Relaxed structures from a DFT study of Ni at the coincidence interface of Cu(111) with Si-terminated 3C-SiC(111)

They can include metastable forms and reference structures, such as a clean host or a free molecule. Learned potentials proposed many of the starting structures, and made any amorphous part.

A slab (C36Cu90NiSi36, net moment 6.5 μB), relaxed in r2SCAN with the first 31 atoms held:
163
Lattice="8.8487 2.1895 0 -6.3205 6.5684 0 0 0 35.41" pbc="T T F"
Si -2.102 2.193 14.074
Si 0.854 2.906 14.081
Si 3.801 3.646 14.077
Si -4.214 4.379 14.081
Si -1.255 5.105 14.096
Si 1.691 5.828 14.074
Si -6.311 6.565 14.053
Si -3.354 7.295 14.074
Si -0.404 8.031 14.081
C 4.23 1.941 14.643
C 2.111 4.127 14.643
C 5.064 4.869 14.643
C 1.278 1.195 14.693
C 7.186 2.686 14.693
C -0.829 3.401 14.708
C -2.944 5.589 14.708
C 0.008 6.327 14.708
C 2.941 7.057 14.693
Cu -1.25 2.238 16.516
Cu -0.014 4.308 16.505
Cu -2.566 4.429 16.505
Cu -3.741 6.535 16.516
Cu 1.226 6.544 16.516
Cu -6.311 6.565 16.517
Cu -1.185 6.579 16.505
Cu 1.317 2.078 16.568
Cu 3.895 2.175 16.596
Cu 6.401 2.278 16.568
Cu 2.481 4.3 16.596
Cu 5.029 4.463 16.596
Cu 3.686 6.581 16.568
Si -2.099 2.188 6.505
Si 0.851 2.918 6.506
Si 3.801 3.646 6.504
Si -4.202 4.375 6.506
Si -1.255 5.105 6.501
Si 1.693 5.833 6.506
Si -6.311 6.565 6.502
Si -3.36 7.295 6.506
Si -0.414 8.023 6.506
C 1.273 1.213 7.11
C 4.223 1.943 7.118
C 7.172 2.673 7.11
C -0.835 3.403 7.114
C 2.116 4.132 7.118
C 5.065 4.862 7.118
C -2.94 5.592 7.114
C 0.009 6.321 7.114
C 2.959 7.051 7.11
Si 1.274 1.214 9.018
Si 4.223 1.943 9.024
Si 7.171 2.673 9.018
Si -0.835 3.403 9.023
Si 2.115 4.132 9.024
Si 5.065 4.863 9.024
Si -2.939 5.593 9.023
Si 0.009 6.321 9.023
Si 2.959 7.051 9.018
C -0.412 1.699 9.637
C 2.536 2.427 9.643
C 5.489 3.159 9.643
C -2.519 3.891 9.647
C 0.429 4.618 9.647
C 3.378 5.35 9.643
C -4.627 6.079 9.636
C -1.675 6.807 9.647
C 1.274 7.538 9.637
Si -0.412 1.7 11.539
Si 2.538 2.428 11.547
Si 5.488 3.161 11.547
Si 3.378 5.349 11.547
Si -4.625 6.078 11.538
Si 1.272 7.538 11.539
Si -2.521 3.892 11.553
Si 0.429 4.616 11.553
Si -1.673 6.808 11.553
C -2.092 2.188 12.164
C 0.85 2.909 12.166
C 3.801 3.646 12.157
C -4.21 4.381 12.167
C -1.255 5.106 12.182
C 1.69 5.839 12.164
C -6.311 6.565 12.155
C -3.363 7.289 12.164
C -0.406 8.026 12.167
Cu -0.007 1.45 18.612
Cu 2.555 1.457 18.62
Cu 5.099 1.454 18.613
Cu -1.277 3.649 18.586
Cu 1.257 3.618 18.613
Cu 3.803 3.645 18.629
Cu 6.321 3.659 18.62
Cu 0.019 5.813 18.587
Cu 2.531 5.817 18.621
Cu -5.042 5.852 18.612
Cu -2.504 5.854 18.586
Cu 5.052 5.863 18.614
Cu 1.288 8.011 18.613
Cu 1.271 0.724 20.68
Cu -2.523 2.917 20.675
Cu -0.003 2.909 20.672
Cu 2.533 2.91 20.686
Cu 5.069 2.909 20.687
Cu 7.593 2.909 20.681
Cu -3.782 5.111 20.673
Cu -1.257 5.101 20.66
Cu 1.268 5.094 20.674
Cu 3.801 5.104 20.688
Cu -2.512 7.291 20.673
Cu 0.018 7.283 20.673
Cu 2.54 7.29 20.681
Cu -1.261 2.179 22.74
Cu 1.263 2.178 22.74
Cu 3.798 2.178 22.737
Cu 6.33 2.175 22.74
Cu -2.523 4.37 22.736
Cu 0 4.367 22.737
Cu 2.53 4.369 22.739
Cu 5.063 4.37 22.739
Cu -3.785 6.558 22.738
Cu -1.255 6.555 22.734
Cu 1.271 6.554 22.741
Cu 3.8 6.561 22.743
Cu 2.534 8.745 22.746
Cu -0.001 1.449 24.806
Cu 2.528 1.449 24.796
Cu 5.06 1.448 24.797
Cu -1.264 3.638 24.806
Cu 1.264 3.638 24.804
Cu 3.793 3.64 24.796
Cu 6.321 3.638 24.804
Cu -5.052 5.829 24.807
Cu -2.524 5.828 24.803
Cu 0.003 5.826 24.807
Cu 2.531 5.827 24.808
Cu 5.058 5.828 24.806
Cu 1.266 8.015 24.809
Cu 1.263 0.716 26.861
Cu -2.53 2.901 26.865
Cu -0.001 2.902 26.865
Cu 2.53 2.901 26.852
Cu 5.053 2.9 26.853
Cu 7.58 2.899 26.864
Cu -3.791 5.094 26.864
Cu -1.264 5.092 26.866
Cu 1.267 5.09 26.866
Cu 3.794 5.09 26.863
Cu -2.529 7.283 26.852
Cu -0.003 7.279 26.864
Cu 2.53 7.281 26.866
Ni 3.793 2.174 28.825
Cu -1.263 2.17 28.905
Cu 1.282 2.174 28.904
Cu 6.302 2.173 28.906
Cu 2.536 4.346 28.907
Cu 5.049 4.345 28.908
Cu -2.529 4.36 28.906
Cu 0.001 4.363 28.907
Cu 3.794 6.548 28.904
Cu -3.783 6.565 28.903
Cu -1.274 6.566 28.906
Cu 1.262 6.552 28.905
Cu 2.53 8.742 28.903

A slab (C36Cu90NiSi36, net moment 8.5 μB), relaxed in r2SCAN with the first 31 atoms held:
163
Lattice="8.8487 2.1895 0 -6.3205 6.5684 0 0 0 35.41" pbc="T T F"
Si -2.102 2.193 14.074
Si 0.854 2.906 14.081
Si 3.801 3.646 14.077
Si -4.214 4.379 14.081
Si -1.255 5.105 14.096
Si 1.691 5.828 14.074
Si -6.311 6.565 14.053
Si -3.354 7.295 14.074
Si -0.404 8.031 14.081
C 4.23 1.941 14.643
C 2.111 4.127 14.643
C 5.064 4.869 14.643
C 1.278 1.195 14.693
C 7.186 2.686 14.693
C -0.829 3.401 14.708
C -2.944 5.589 14.708
C 0.008 6.327 14.708
C 2.941 7.057 14.693
Cu -1.25 2.238 16.516
Cu -0.014 4.308 16.505
Cu -2.566 4.429 16.505
Cu -3.741 6.535 16.516
Cu 1.226 6.544 16.516
Cu -6.311 6.565 16.517
Cu -1.185 6.579 16.505
Cu 1.317 2.078 16.568
Cu 3.895 2.175 16.596
Cu 6.401 2.278 16.568
Cu 2.481 4.3 16.596
Cu 5.029 4.463 16.596
Cu 3.686 6.581 16.568
Ni 4.223 1.943 5.071
Si 2.971 0.737 6.497
Si 5.892 1.459 6.498
Si 0.856 2.915 6.501
Si 3.805 3.63 6.501
Si -4.203 4.375 6.503
Si 6.746 4.373 6.5
Si -1.256 5.11 6.499
Si 1.694 5.834 6.503
Si -6.311 6.565 6.501
C 1.276 1.21 7.1
C 7.171 2.669 7.1
C -0.834 3.403 7.101
C 2.119 4.132 7.106
C 5.062 4.861 7.107
C -2.942 5.595 7.105
C 0.01 6.324 7.105
C 2.959 7.051 7.106
C 4.223 1.942 7.216
Si 1.275 1.213 9.013
Si 7.17 2.672 9.013
Si -0.835 3.403 9.015
Si 2.117 4.13 9.02
Si 5.064 4.861 9.02
Si -2.939 5.595 9.018
Si 0.008 6.322 9.018
Si 2.959 7.051 9.016
Si 4.223 1.942 9.064
C -0.412 1.698 9.63
C -2.52 3.891 9.64
C 0.429 4.618 9.639
C 3.379 5.35 9.639
C -4.626 6.079 9.634
C 1.273 7.538 9.634
C 2.531 2.429 9.653
C 5.492 3.163 9.653
C -1.674 6.802 9.658
Si -0.412 1.701 11.535
Si -2.52 3.891 11.549
Si 0.429 4.616 11.549
Si 3.378 5.348 11.545
Si -4.625 6.078 11.537
Si 1.272 7.538 11.537
Si 2.535 2.429 11.552
Si 5.49 3.163 11.552
Si -1.672 6.805 11.557
C -2.09 2.19 12.165
C 0.847 2.91 12.168
C 3.801 3.646 12.158
C -4.209 4.38 12.165
C -1.254 5.103 12.183
C 1.69 5.839 12.162
C -6.311 6.565 12.153
C -3.363 7.289 12.165
C -0.405 8.026 12.168
Cu -0.008 1.449 18.612
Cu 2.554 1.456 18.62
Cu 5.098 1.454 18.613
Cu -1.279 3.648 18.587
Cu 1.256 3.616 18.614
Cu 3.801 3.644 18.628
Cu 6.319 3.659 18.622
Cu 0.018 5.812 18.587
Cu 2.53 5.816 18.62
Cu -5.043 5.851 18.611
Cu -2.505 5.853 18.587
Cu 5.05 5.862 18.613
Cu 1.288 8.01 18.612
Cu 1.269 0.721 20.679
Cu -2.527 2.915 20.676
Cu -0.005 2.904 20.673
Cu 2.532 2.905 20.688
Cu 5.065 2.906 20.689
Cu 7.589 2.905 20.68
Cu -3.783 5.11 20.673
Cu -1.257 5.099 20.661
Cu 1.268 5.09 20.674
Cu 3.799 5.1 20.687
Cu -2.513 7.289 20.675
Cu 0.016 7.281 20.672
Cu 2.538 7.287 20.68
Cu -1.267 2.174 22.74
Cu 1.263 2.173 22.742
Cu 3.795 2.175 22.748
Cu 6.323 2.171 22.741
Cu -2.525 4.37 22.735
Cu 0 4.361 22.736
Cu 2.53 4.363 22.74
Cu 5.058 4.366 22.741
Cu 1.268 6.549 22.736
Cu -3.786 6.56 22.738
Cu -1.257 6.554 22.737
Cu 3.798 6.558 22.737
Cu 2.53 8.742 22.741
Cu -0.006 1.442 24.802
Cu 2.529 1.446 24.814
Cu 5.053 1.444 24.815
Cu -1.267 3.633 24.8
Cu 1.268 3.628 24.802
Cu 3.791 3.63 24.814
Cu 6.311 3.628 24.802
Cu -5.056 5.827 24.798
Cu -2.527 5.83 24.802
Cu 0.002 5.821 24.802
Cu 2.531 5.821 24.798
Cu 5.054 5.825 24.801
Cu 1.26 8.008 24.799
Cu 7.574 2.895 26.847
Cu -3.793 5.088 26.846
Cu 1.261 5.081 26.848
Cu 2.526 7.275 26.847
Cu 1.264 0.713 26.858
Cu -2.532 2.892 26.85
Cu -0.004 2.9 26.85
Cu 2.543 2.884 26.897
Cu 5.031 2.884 26.896
Cu -1.272 5.085 26.851
Cu 3.789 5.077 26.859
Cu -2.533 7.297 26.896
Cu -0.013 7.275 26.86
Cu -1.279 2.164 28.897
Cu 1.234 2.165 28.871
Cu 6.339 2.162 28.87
Cu 0 4.347 28.9
Cu -2.529 4.361 28.899
Cu 2.513 4.377 28.871
Cu 5.063 4.376 28.873
Cu -3.812 6.523 28.869
Cu -1.256 6.522 28.873
Cu 1.257 6.549 28.898
Cu 3.785 6.539 28.897
Cu 2.529 8.733 28.896
